Relaxed structures from a DFT study of these cases:
- the reaction C5H7O2* + H2O → Hacac + OH* at a full inhibitor layer of acetylacetone (enol) (bound by Hacac + OH* → C5H7O2* + H2O; 3.1 per nm²) on amorphous Ta2O5 with 4.7 OH per nm²
- H2O adsorbed on a full inhibitor layer of acetylacetone (enol) (bound by Hacac + OH* → C5H7O2* + H2O; 3.1 per nm²) on amorphous Ta2O5 with 4.7 OH per nm²

They can include metastable forms and reference structures, such as a clean host or a free molecule. Learned potentials proposed many of the starting structures, and made any amorphous part.

A slab (C20H38O71Ta24), relaxed in r2SCAN+rVV10 with the first 49 atoms held:
153
Lattice="11.1278 0 0 -0.443 11.4116 0 0 0 32.5" pbc="T T F"
H 3.724 9.519 6
H 2.882 7.387 6.176
O 2.842 9.295 6.318
O 2.924 6.495 6.567
H 0.595 9.244 6.573
H 1.854 0.684 7.546
O 0.745 9.534 7.479
H 6.773 5.905 7.679
O 9.882 7.999 7.74
O 7.698 6.181 7.752
O 4.599 10.291 7.785
O 2.536 0.328 8.125
O 4.84 5.154 8.054
Ta 2.679 9.712 8.248
Ta 3.183 6.081 8.387
O 7.596 0.341 8.471
O 9.711 10.951 8.577
H 5.228 4.593 8.747
O 1.61 5.16 8.701
O 10.525 2.332 8.774
O 10.202 5.142 8.752
Ta 9.133 6.652 8.841
O 3.209 7.957 8.753
Ta 5.841 0.005 9.033
O 1.934 2.64 8.963
Ta 10.502 9.309 9.037
O 4.866 1.625 9.154
Ta 9.224 1.087 9.33
Ta 0.371 3.85 9.551
O 7.918 2.576 9.663
O 1.227 9.525 9.707
Ta 3.028 1.444 9.814
O 8.508 8.423 9.819
O 3.427 10.754 9.916
O -0.254 7.551 10.129
O 3.652 5.793 10.381
O 8.093 5.995 10.474
O 5.946 4.169 10.618
O 5.814 10.594 10.649
Ta 7.89 4.029 10.814
O 9.86 3.814 10.904
O 9.649 0.663 11.041
O 5.704 8.032 10.97
O 10.435 9.963 11.014
O 1.763 1.004 11.234
O 3.557 2.826 11.165
O 1.224 3.877 11.188
Ta 7.494 7.897 11.373
O 2.809 8.551 11.393
Ta 4.339 4.614 11.55
Ta 0.817 8.445 11.563
Ta 4.322 9.604 11.646
Ta 0.239 0.01 12.203
O -0.065 2.028 12.536
O 7.749 9.412 12.463
O 7.985 3.511 12.567
O 1.378 6.799 12.568
Ta 1.953 2.706 12.7
O 1.007 9.985 12.699
O 3.72 11.102 12.674
O 10.326 8.049 12.796
O 5.382 5.538 12.873
Ta 10.019 3.576 12.981
O 2.941 4.596 12.975
O 9.928 5.428 12.994
O 7.718 6.848 13.039
O 4.799 8.843 13.358
O 3.617 2.26 13.586
O 1.604 0.87 13.698
O 9.761 11.054 13.695
O 0.759 3.933 13.779
Ta 1.785 5.796 14.075
Ta 9.679 6.966 14.139
Ta 8.244 10.127 14.157
O 6.864 11.394 14.232
Ta 3.413 0.478 14.303
Ta 6.535 5.875 14.323
O 9.311 3.118 14.703
O 2.992 7.077 14.791
O 0.172 6.48 15.011
O 8.74 8.474 14.984
O 3.072 10.041 15.018
O 6.411 4.124 15.075
O 8.353 5.687 15.225
Ta 4.214 8.547 15.153
O 5.036 0.83 15.42
O 5.623 7.02 15.388
O 2.409 4.431 15.675
O 5.886 9.598 15.824
H 0.174 0.226 15.975
O 2.541 1.325 16.005
Ta 8.064 3.758 15.974
Ta 6.675 0.33 16.064
O 8.271 10.867 16.171
H 10.277 1.512 16.541
O 7.501 2.016 16.477
H 6.399 9.145 16.545
H 1.221 7.906 16.586
H 1.266 9.645 16.705
C 10.709 0.553 16.834
C 2.943 4.291 16.818
C 2.952 1.74 17.144
O 3.726 8.549 17.134
C 9.197 10.977 17.13
O 9.617 4.139 17.217
H 4.362 5.827 17.166
H 2.699 6.341 17.305
C 1.351 8.726 17.295
C 3.15 3.073 17.501
C 3.377 5.528 17.536
O 7.071 4.579 17.649
H 0.544 5.73 17.642
H 0.242 0.696 17.685
H 3.37 11.305 17.728
C 2.707 8.703 17.928
O 7.386 8.693 17.875
O 5.877 11.303 17.873
H 0.55 8.707 18.033
C 3.206 0.682 18.171
C 9.824 4.942 18.209
C 9.138 10.267 18.282
H 5.594 10.498 18.376
H 2.254 0.221 18.451
H 3.564 3.194 18.494
C 0.126 5.206 18.507
H 6.147 2.914 18.582
H 0.672 4.263 18.592
H 3.44 5.387 18.613
C 8.181 9.238 18.64
C 7.45 5.25 18.671
C 8.797 5.513 18.94
H 6.149 1.47 19.027
H 9.881 10.512 19.032
H 3.7 1.066 19.061
H 5.946 6.653 19.113
C 2.835 8.833 19.291
O 5.998 2.368 19.363
H 0.265 5.81 19.402
O 5.136 9.372 19.535
H 5.589 4.992 19.641
C 6.37 5.747 19.565
H 9.045 6.127 19.792
H 1.917 8.805 19.867
C 4.048 9.038 20.027
C 8.223 8.849 20.099
H 7.502 8.067 20.305
H 9.232 8.54 20.389
H 6.746 5.993 20.556
H 7.971 9.726 20.701
C 3.954 8.862 21.528
H 3.605 7.857 21.777
H 3.226 9.563 21.942
H 4.925 9.042 21.983

A slab (C20H38O71Ta24), relaxed in r2SCAN+rVV10 with the first 49 atoms held:
153
Lattice="11.1278 0 0 -0.443 11.4116 0 0 0 32.5" pbc="T T F"
H 3.724 9.519 6
H 2.882 7.387 6.176
O 2.842 9.295 6.318
O 2.924 6.495 6.567
H 0.595 9.244 6.573
H 1.854 0.684 7.546
O 0.745 9.534 7.479
H 6.773 5.905 7.679
O 9.882 7.999 7.74
O 7.698 6.181 7.752
O 4.599 10.291 7.785
O 2.536 0.328 8.125
O 4.84 5.154 8.054
Ta 2.679 9.712 8.248
Ta 3.183 6.081 8.387
O 7.596 0.341 8.471
O 9.711 10.951 8.577
H 5.228 4.593 8.747
O 1.61 5.16 8.701
O 10.525 2.332 8.774
O 10.202 5.142 8.752
Ta 9.133 6.652 8.841
O 3.209 7.957 8.753
Ta 5.841 0.005 9.033
O 1.934 2.64 8.963
Ta 10.502 9.309 9.037
O 4.866 1.625 9.154
Ta 9.224 1.087 9.33
Ta 0.371 3.85 9.551
O 7.918 2.576 9.663
O 1.227 9.525 9.707
Ta 3.028 1.444 9.814
O 8.508 8.423 9.819
O 3.427 10.754 9.916
O -0.254 7.551 10.129
O 3.652 5.793 10.381
O 8.093 5.995 10.474
O 5.946 4.169 10.618
O 5.814 10.594 10.649
Ta 7.89 4.029 10.814
O 9.86 3.814 10.904
O 9.649 0.663 11.041
O 5.704 8.032 10.97
O 10.435 9.963 11.014
O 1.763 1.004 11.234
O 3.557 2.826 11.165
O 1.224 3.877 11.188
Ta 7.494 7.897 11.373
O 2.809 8.551 11.393
Ta 4.34 4.615 11.55
Ta 0.816 8.446 11.565
Ta 4.321 9.603 11.644
Ta 0.239 0.013 12.199
O -0.067 2.031 12.534
O 7.756 9.414 12.458
O 7.985 3.513 12.568
O 1.383 6.801 12.575
Ta 1.951 2.709 12.7
O 1.01 9.989 12.694
O 3.716 11.1 12.673
O 10.33 8.052 12.799
O 5.382 5.543 12.871
Ta 10.018 3.578 12.987
O 2.942 4.597 12.976
O 9.931 5.431 12.989
O 7.72 6.85 13.037
O 4.794 8.844 13.36
O 3.612 2.257 13.586
O 1.597 0.873 13.698
O 9.772 11.055 13.701
O 0.761 3.935 13.781
Ta 1.787 5.795 14.079
Ta 9.683 6.962 14.14
Ta 8.256 10.123 14.151
O 6.874 11.388 14.22
Ta 3.403 0.474 14.298
Ta 6.534 5.881 14.322
O 9.317 3.132 14.707
O 2.991 7.074 14.804
O 0.173 6.477 15.014
O 8.741 8.471 14.982
O 3.059 10.038 15.023
O 6.404 4.134 15.077
O 8.354 5.69 15.222
Ta 4.21 8.551 15.154
O 5.032 0.831 15.404
O 5.624 7.032 15.382
O 2.419 4.418 15.681
O 5.858 9.615 15.833
H 0.142 0.222 16.014
Ta 6.672 0.335 16.041
O 2.537 1.316 16.009
Ta 8.055 3.764 15.979
O 8.26 10.844 16.174
O 7.517 2.006 16.439
H 6.385 9.154 16.545
H 1.238 7.856 16.63
H 10.258 1.476 16.672
H 1.255 9.596 16.745
C 2.971 4.278 16.814
C 10.69 0.498 16.9
C 2.983 1.727 17.137
H 4.361 5.849 17.144
O 3.738 8.55 17.148
C 9.172 10.913 17.146
O 9.632 4.105 17.22
H 2.686 6.313 17.339
C 1.363 8.68 17.336
C 3.202 3.058 17.489
C 3.395 5.516 17.538
H 0.234 0.585 17.75
O 7.088 4.543 17.655
H 3.366 11.267 17.696
O 7.318 8.626 17.811
H 0.539 5.645 17.887
O 5.899 11.347 17.872
C 2.727 8.683 17.952
H 0.572 8.649 18.084
C 3.246 0.665 18.16
C 9.829 4.743 18.325
C 9.104 10.154 18.268
H 5.605 10.548 18.376
H 2.292 0.237 18.482
H 3.64 3.179 18.471
H 0.694 4.052 18.594
H 3.494 5.361 18.61
C 8.153 9.105 18.578
C 0.13 4.985 18.658
C 7.449 5.02 18.781
H 3.788 1.036 19.028
H 6.266 1.405 19.026
H 9.853 10.356 19.025
C 8.795 5.179 19.136
H 5.841 6.294 19.265
C 2.868 8.817 19.316
H 0.26 5.444 19.636
O 5.151 9.446 19.561
O 6.177 2.075 19.73
C 6.348 5.424 19.696
H 5.639 4.597 19.751
H 1.957 8.756 19.9
C 8.254 8.584 19.993
C 4.077 9.061 20.045
H 9.033 5.647 20.078
H 7.513 7.81 20.158
H 9.26 8.205 20.19
H 6.399 1.586 20.526
H 6.712 5.672 20.691
H 8.073 9.407 20.688
C 3.994 8.861 21.546
H 3.714 7.831 21.781
H 4.953 9.095 22.003
H 3.221 9.505 21.972

A slab (C20H36O70Ta24), relaxed in r2SCAN+rVV10 with the first 49 atoms held:
150
Lattice="11.1278 0 0 -0.443 11.4116 0 0 0 32.5" pbc="T T F"
H 3.724 9.519 6
H 2.882 7.387 6.176
O 2.842 9.295 6.318
O 2.924 6.495 6.567
H 0.595 9.244 6.573
H 1.854 0.684 7.546
O 0.745 9.534 7.479
H 6.773 5.905 7.679
O 9.882 7.999 7.74
O 7.698 6.181 7.752
O 4.599 10.291 7.785
O 2.536 0.328 8.125
O 4.84 5.154 8.054
Ta 2.679 9.712 8.248
Ta 3.183 6.081 8.387
O 7.596 0.341 8.471
O 9.711 10.951 8.577
H 5.228 4.593 8.747
O 1.61 5.16 8.701
O 10.525 2.332 8.774
O 10.202 5.142 8.752
Ta 9.133 6.652 8.841
O 3.209 7.957 8.753
Ta 5.841 0.005 9.033
O 1.934 2.64 8.963
Ta 10.502 9.309 9.037
O 4.866 1.625 9.154
Ta 9.224 1.087 9.33
Ta 0.371 3.85 9.551
O 7.918 2.576 9.663
O 1.227 9.525 9.707
Ta 3.028 1.444 9.814
O 8.508 8.423 9.819
O 3.427 10.754 9.916
O -0.254 7.551 10.129
O 3.652 5.793 10.381
O 8.093 5.995 10.474
O 5.946 4.169 10.618
O 5.814 10.594 10.649
Ta 7.89 4.029 10.814
O 9.86 3.814 10.904
O 9.649 0.663 11.041
O 5.704 8.032 10.97
O 10.435 9.963 11.014
O 1.763 1.004 11.234
O 3.557 2.826 11.165
O 1.224 3.877 11.188
Ta 7.494 7.897 11.373
O 2.809 8.551 11.393
Ta 4.329 4.619 11.559
Ta 0.794 8.427 11.568
Ta 4.366 9.516 11.556
Ta -0.236 11.407 12.232
O 1.314 6.815 12.544
O 7.656 9.419 12.467
O 3.796 11.149 12.507
O -0.051 2.025 12.582
O 8.002 3.483 12.564
Ta 1.941 2.725 12.718
O 10.212 8.047 12.693
O 0.992 9.982 12.72
O 5.363 5.61 12.827
Ta 10.002 3.584 13.008
O 2.933 4.611 13.002
O 9.93 5.416 13.036
O 7.696 6.837 13.014
O 4.849 8.908 13.295
O 3.576 2.241 13.612
O 9.651 11.033 13.654
O 1.605 0.846 13.799
O 0.775 3.934 13.828
Ta 3.462 0.348 14.057
Ta 1.745 5.824 14.108
Ta 9.621 7.037 14.113
O 7.22 0.152 14.193
Ta 8.078 10.191 14.167
Ta 6.513 5.877 14.299
O 3.026 7.155 14.619
O 9.325 3.17 14.765
O 6.414 4.086 14.887
O 0.132 6.681 14.935
O 8.693 8.54 14.948
O 3.037 10.005 14.908
Ta 4.244 8.528 15.077
O 8.328 5.702 15.218
O 4.792 0.759 15.44
O 5.599 7.031 15.362
O 6.032 9.624 15.599
H -0.009 0.481 15.889
Ta 7.969 3.768 15.945
O 2.066 5.06 15.918
Ta 6.506 0.376 16.019
O 8.214 10.989 16.138
O 7.298 2.063 16.427
H 1.327 8.494 16.396
H 6.506 9.19 16.371
O 4.243 3.383 16.547
H 1.479 10.176 16.836
C 10.654 0.614 16.872
H 10.203 1.609 16.856
O 3.841 8.611 17.053
C 9.161 10.988 17.069
C 1.846 4.966 17.2
H 10.89 5.423 17.229
C 1.514 9.161 17.239
O 6.879 4.856 17.378
H 0.799 6.799 17.505
H 0.292 0.574 17.645
O 9.213 3.707 17.559
O 7.393 8.604 17.602
C 3.771 3.42 17.674
C 0.678 5.742 17.729
O 5.755 11.199 17.76
C 2.862 8.934 17.852
C 2.607 4.204 18.044
H 0.721 9.06 17.977
C 9.184 10.109 18.108
C 8.335 8.959 18.315
H 5.632 10.382 18.31
H 5.469 2.468 18.589
C 6.956 5.054 18.628
H 3.962 1.592 18.775
C 4.404 2.594 18.784
C 9.057 3.826 18.84
H 0.576 5.613 18.806
H 6.042 6.932 18.788
H 9.986 10.246 18.821
H 4.921 5.589 18.869
H 2.314 4.204 19.088
H 8.998 7.111 19.142
H -0.038 3.309 19.204
C 5.904 5.927 19.207
C 3.014 9.058 19.212
C 7.991 4.496 19.408
C 8.683 8.093 19.504
O 5.366 9.241 19.497
H 9.91 2.088 19.66
C 10.11 3.164 19.662
H 4.246 3.022 19.776
H 2.099 9.152 19.785
C 4.237 9.04 19.963
H 7.778 7.951 20.097
H 9.47 8.514 20.128
H 5.945 5.973 20.294
H 7.961 4.615 20.481
H 10.109 3.515 20.692
C 4.101 8.766 21.446
H 3.74 7.746 21.603
H 5.062 8.894 21.938
H 3.364 9.435 21.896

A slab (C15H30O69Ta24), relaxed in r2SCAN+rVV10 with the first 49 atoms held:
138
Lattice="11.1278 0 0 -0.443 11.4116 0 0 0 32.5" pbc="T T F"
H 3.724 9.519 6
H 2.882 7.387 6.176
O 2.842 9.295 6.318
O 2.924 6.495 6.567
H 0.595 9.244 6.573
H 1.854 0.684 7.546
O 0.745 9.534 7.479
H 6.773 5.905 7.679
O 9.882 7.999 7.74
O 7.698 6.181 7.752
O 4.599 10.291 7.785
O 2.536 0.328 8.125
O 4.84 5.154 8.054
Ta 2.679 9.712 8.248
Ta 3.183 6.081 8.387
O 7.596 0.341 8.471
O 9.711 10.951 8.577
H 5.228 4.593 8.747
O 1.61 5.16 8.701
O 10.525 2.332 8.774
O 10.202 5.142 8.752
Ta 9.133 6.652 8.841
O 3.209 7.957 8.753
Ta 5.841 0.005 9.033
O 1.934 2.64 8.963
Ta 10.502 9.309 9.037
O 4.866 1.625 9.154
Ta 9.224 1.087 9.33
Ta 0.371 3.85 9.551
O 7.918 2.576 9.663
O 1.227 9.525 9.707
Ta 3.028 1.444 9.814
O 8.508 8.423 9.819
O 3.427 10.754 9.916
O -0.254 7.551 10.129
O 3.652 5.793 10.381
O 8.093 5.995 10.474
O 5.946 4.169 10.618
O 5.814 10.594 10.649
Ta 7.89 4.029 10.814
O 9.86 3.814 10.904
O 9.649 0.663 11.041
O 5.704 8.032 10.97
O 10.435 9.963 11.014
O 1.763 1.004 11.234
O 3.557 2.826 11.165
O 1.224 3.877 11.188
Ta 7.494 7.897 11.373
O 2.809 8.551 11.393
Ta 4.343 4.617 11.547
Ta 0.825 8.509 11.517
Ta 4.321 9.611 11.675
Ta 0.222 0.027 12.226
O 1.352 6.757 12.348
O -0.059 2.05 12.527
O 7.744 9.398 12.481
O 8.018 3.562 12.589
Ta 1.989 2.653 12.716
O 0.988 9.995 12.722
O 3.69 11.032 12.7
O 5.412 5.54 12.839
O 10.34 8.053 12.79
Ta 10.036 3.582 12.986
O 2.977 4.56 13.002
O 10.076 5.424 12.979
O 7.769 6.813 13.023
O 4.809 8.732 13.343
O 1.55 0.867 13.697
O 3.557 2.18 13.69
O 9.717 11.078 13.703
Ta 1.678 5.827 13.849
O 0.848 3.894 13.885
Ta 9.676 6.978 14.12
Ta 8.22 10.113 14.176
Ta 6.579 5.804 14.295
O 6.811 11.322 14.27
Ta 3.34 0.361 14.446
O 9.36 3.074 14.705
O 2.973 6.875 14.701
O 6.443 4.033 14.98
O 0.197 6.508 14.961
O 8.741 8.453 14.991
O 3.086 9.871 14.973
Ta 4.216 8.387 15.123
O 8.395 5.616 15.184
O 4.982 0.758 15.445
O 5.651 6.917 15.376
O 5.812 9.507 15.841
H 10.911 0.464 15.941
Ta 8.053 3.668 15.945
Ta 6.605 0.245 16.12
O 2.447 0.715 16.131
H 1.579 1.116 16.075
O 8.201 10.788 16.221
O 7.477 1.941 16.443
H 1.26 9.424 16.536
H 1.142 7.676 16.631
H 6.333 9.046 16.55
C 10.576 0.506 16.981
H 10.12 1.491 17.118
O 3.657 8.273 17.076
C 1.303 8.575 17.227
C 9.112 10.86 17.194
O 9.547 3.916 17.316
O 7.025 4.593 17.513
H 0.293 0.395 17.657
O 7.355 8.514 17.815
C 2.659 8.563 17.855
O 5.801 11.207 17.891
H 0.509 8.679 17.964
C 9.084 10.082 18.301
H 0.584 4.909 18.419
H 5.533 10.409 18.416
C 9.663 4.401 18.508
C 8.16 9.01 18.604
C 7.31 5.046 18.666
H 6.057 6.705 18.924
H 9.838 10.296 19.048
H 0.266 3.312 19.066
C -0.087 4.345 19.072
C 8.601 4.942 19.212
C 2.788 8.823 19.205
H 5.28 5.156 19.252
C 6.201 5.721 19.39
O 5.12 9.191 19.46
H 1.861 8.9 19.758
C 3.993 8.999 19.948
H 8.727 7.479 19.967
C 8.248 8.459 20.007
H -0.037 4.747 20.081
H 8.776 5.306 20.213
H 6.419 5.861 20.446
H 7.233 8.335 20.384
H 8.82 9.101 20.675
C 3.884 8.94 21.458
H 4.235 7.958 21.788
H 2.865 9.072 21.819
H 4.541 9.688 21.901

A slab (C15H30O69Ta24), relaxed in r2SCAN+rVV10 with the first 49 atoms held:
138
Lattice="11.1278 0 0 -0.443 11.4116 0 0 0 32.5" pbc="T T F"
H 3.724 9.519 6
H 2.882 7.387 6.176
O 2.842 9.295 6.318
O 2.924 6.495 6.567
H 0.595 9.244 6.573
H 1.854 0.684 7.546
O 0.745 9.534 7.479
H 6.773 5.905 7.679
O 9.882 7.999 7.74
O 7.698 6.181 7.752
O 4.599 10.292 7.785
O 2.536 0.328 8.125
O 4.84 5.154 8.054
Ta 2.679 9.712 8.248
Ta 3.183 6.081 8.387
O 7.596 0.341 8.471
O 9.711 10.951 8.577
H 5.228 4.592 8.747
O 1.61 5.16 8.701
O 10.525 2.332 8.774
O 10.202 5.142 8.752
Ta 9.133 6.652 8.841
O 3.209 7.957 8.753
Ta 5.841 0.005 9.033
O 1.934 2.64 8.963
Ta 10.502 9.309 9.037
O 4.866 1.625 9.154
Ta 9.224 1.087 9.33
Ta 0.372 3.85 9.551
O 7.918 2.576 9.663
O 1.227 9.526 9.707
Ta 3.028 1.444 9.814
O 8.508 8.423 9.819
O 3.427 10.754 9.916
O -0.254 7.551 10.129
O 3.652 5.792 10.381
O 8.093 5.994 10.474
O 5.946 4.169 10.618
O 5.814 10.594 10.649
Ta 7.89 4.029 10.814
O 9.86 3.814 10.904
O 9.649 0.663 11.041
O 5.704 8.032 10.97
O 10.435 9.963 11.014
O 1.763 1.004 11.234
O 3.557 2.826 11.165
O 1.224 3.877 11.188
Ta 7.494 7.897 11.373
O 2.809 8.551 11.393
Ta 4.343 4.617 11.548
Ta 0.824 8.509 11.519
Ta 4.332 9.594 11.672
Ta 0.217 0.029 12.221
O 1.353 6.758 12.354
O -0.059 2.052 12.525
O 7.749 9.392 12.481
O 8.013 3.556 12.586
Ta 1.981 2.661 12.717
O 0.993 10.001 12.716
O 3.717 11.019 12.712
O 5.405 5.547 12.837
O 10.343 8.053 12.795
Ta 10.029 3.579 12.99
O 2.973 4.558 13.003
O 10.066 5.423 12.98
O 7.765 6.813 13.021
O 4.821 8.707 13.337
O 1.542 0.865 13.706
O 3.547 2.178 13.689
O 9.719 11.075 13.693
O 0.84 3.898 13.881
Ta 1.673 5.823 13.851
Ta 9.668 6.975 14.122
Ta 8.225 10.115 14.181
O 6.808 11.317 14.248
Ta 6.576 5.806 14.296
Ta 3.31 0.35 14.406
O 9.348 3.071 14.701
O 2.969 6.865 14.713
O 3.09 9.847 14.948
O 6.447 4.026 14.958
O 0.189 6.498 14.967
O 8.738 8.452 14.994
Ta 4.215 8.378 15.116
O 8.381 5.627 15.184
O 4.978 0.762 15.405
O 5.65 6.905 15.396
O 5.818 9.507 15.825
Ta 8.039 3.655 15.948
H 0.032 0.266 15.975
Ta 6.59 0.247 16.09
O 2.457 0.612 16.132
O 8.212 10.808 16.204
O 7.475 1.93 16.445
H 1.241 9.463 16.483
H 1.161 7.717 16.552
H 6.327 9.063 16.551
H 10.205 1.492 16.765
H 2.981 0.402 16.911
C 10.639 0.499 16.906
O 3.653 8.295 17.083
C 1.291 8.608 17.165
C 9.128 10.919 17.176
O 9.516 4.085 17.263
O 6.957 4.551 17.499
H 0.246 0.533 17.705
H 0.456 5.66 17.743
C 2.633 8.611 17.825
O 7.318 8.64 17.892
H 0.477 8.688 17.884
O 5.719 11.225 17.857
C 9.658 4.955 18.214
C 9.053 10.213 18.329
H 5.461 10.431 18.392
C 7.255 5.311 18.475
C -0.058 5.223 18.604
C 8.086 9.195 18.677
H 0.446 4.282 18.83
C 8.59 5.58 18.827
H 5.928 6.908 18.778
H 5.222 5.304 19.066
H 9.786 10.462 19.088
C 6.112 5.914 19.208
C 2.725 8.916 19.168
H 0.016 5.902 19.45
O 5.05 9.274 19.496
H 8.786 6.265 19.637
H 1.783 9.005 19.695
C 3.911 9.083 19.95
C 8.08 8.831 20.145
H 6.329 6.044 20.267
H 7.346 8.06 20.348
H 9.077 8.522 20.469
H 7.817 9.721 20.722
C 3.745 9.005 21.454
H 3.707 7.953 21.752
H 2.814 9.466 21.785
H 4.594 9.476 21.945

A slab (C20H36O70Ta24), relaxed in r2SCAN+rVV10 with the first 49 atoms held:
150
Lattice="11.1278 0 0 -0.443 11.4116 0 0 0 32.5" pbc="T T F"
H 3.724 9.519 6
H 2.882 7.387 6.176
O 2.842 9.295 6.318
O 2.924 6.495 6.567
H 0.595 9.244 6.573
H 1.854 0.684 7.546
O 0.745 9.534 7.479
H 6.773 5.905 7.679
O 9.882 7.999 7.74
O 7.698 6.181 7.752
O 4.599 10.291 7.785
O 2.536 0.328 8.125
O 4.84 5.154 8.054
Ta 2.679 9.712 8.248
Ta 3.183 6.081 8.387
O 7.596 0.341 8.471
O 9.711 10.951 8.577
H 5.228 4.593 8.747
O 1.61 5.16 8.701
O 10.525 2.332 8.774
O 10.202 5.142 8.752
Ta 9.133 6.652 8.841
O 3.209 7.957 8.753
Ta 5.841 0.005 9.033
O 1.934 2.64 8.963
Ta 10.502 9.309 9.037
O 4.866 1.625 9.154
Ta 9.224 1.087 9.33
Ta 0.371 3.85 9.551
O 7.918 2.576 9.663
O 1.227 9.525 9.707
Ta 3.028 1.444 9.814
O 8.508 8.423 9.819
O 3.427 10.754 9.916
O -0.254 7.551 10.129
O 3.652 5.793 10.381
O 8.093 5.995 10.474
O 5.946 4.169 10.618
O 5.814 10.594 10.649
Ta 7.89 4.029 10.814
O 9.86 3.814 10.904
O 9.649 0.663 11.041
O 5.704 8.032 10.97
O 10.435 9.963 11.014
O 1.763 1.004 11.234
O 3.557 2.826 11.165
O 1.224 3.877 11.188
Ta 7.494 7.897 11.373
O 2.809 8.551 11.393
Ta 4.34 4.615 11.55
Ta 0.815 8.447 11.562
Ta 4.321 9.602 11.637
Ta 0.235 0.008 12.209
O -0.063 2.027 12.542
O 7.734 9.413 12.466
O 7.989 3.511 12.568
O 1.38 6.799 12.56
Ta 1.954 2.704 12.7
O 1.006 9.984 12.701
O 3.723 11.097 12.675
O 10.324 8.045 12.788
O 5.384 5.546 12.867
Ta 10.02 3.58 12.984
O 2.944 4.594 12.976
O 9.931 5.429 12.994
O 7.72 6.848 13.04
O 4.805 8.835 13.345
O 3.62 2.253 13.582
O 1.606 0.867 13.706
O 9.749 11.041 13.69
O 0.763 3.936 13.777
Ta 1.785 5.801 14.069
Ta 9.679 6.973 14.14
O 7.322 0.027 14.233
Ta 8.22 10.132 14.161
Ta 3.421 0.473 14.302
Ta 6.538 5.866 14.32
O 9.324 3.138 14.717
O 2.998 7.077 14.788
O 6.416 4.106 15.044
O 0.178 6.491 15.003
O 8.746 8.479 14.982
O 3.089 10.034 15.021
Ta 4.235 8.539 15.136
O 8.36 5.683 15.226
O 5.033 0.826 15.424
O 5.617 6.999 15.39
O 2.404 4.426 15.667
O 5.948 9.582 15.749
H 0.119 0.328 15.942
O 2.552 1.345 16.014
Ta 8.055 3.76 15.973
Ta 6.676 0.335 16.073
O 8.282 10.883 16.174
O 7.494 2.025 16.48
H 1.279 8.023 16.529
H 6.449 9.134 16.484
H 10.257 1.546 16.696
H 1.32 9.749 16.782
C 10.708 0.565 16.864
C 2.835 4.31 16.852
O 3.787 8.551 17.134
C 9.212 10.961 17.124
C 2.958 1.76 17.152
O 9.569 3.979 17.328
H 4.022 6.02 17.268
C 1.412 8.787 17.297
H 2.297 6.287 17.399
C 3.091 3.098 17.529
O 7.045 4.67 17.585
C 3.087 5.572 17.616
H 0.291 0.625 17.685
H 3.419 11.335 17.71
O 7.424 8.64 17.787
O 5.87 11.238 17.839
C 2.77 8.718 17.926
H 0.617 8.71 18.037
C 3.254 0.701 18.169
C 9.185 10.191 18.242
H 5.642 10.438 18.37
H 2.318 0.228 18.479
H 3.441 3.233 18.545
C 9.701 4.399 18.538
C 8.272 9.112 18.548
H 0.575 5.05 18.564
C 7.365 5.083 18.745
H 3.156 5.412 18.691
H 0.386 3.339 18.865
H 3.768 1.082 19.049
H 6.096 6.737 19.018
H 9.95 10.399 18.979
C -0.045 4.317 19.087
C 8.654 4.926 19.276
C 2.898 8.824 19.293
H 5.377 5.186 19.458
C 6.292 5.776 19.51
O 5.216 9.277 19.56
H 8.773 7.48 19.819
C 8.416 8.507 19.925
H 1.979 8.804 19.866
C 4.114 8.971 20.036
H -0.011 4.518 20.155
H 8.845 5.254 20.287
H 7.424 8.477 20.377
H 6.571 5.958 20.546
H 9.103 9.059 20.564
C 4.006 8.755 21.533
H 3.683 7.733 21.748
H 4.968 8.943 22.005
H 3.254 9.421 21.962
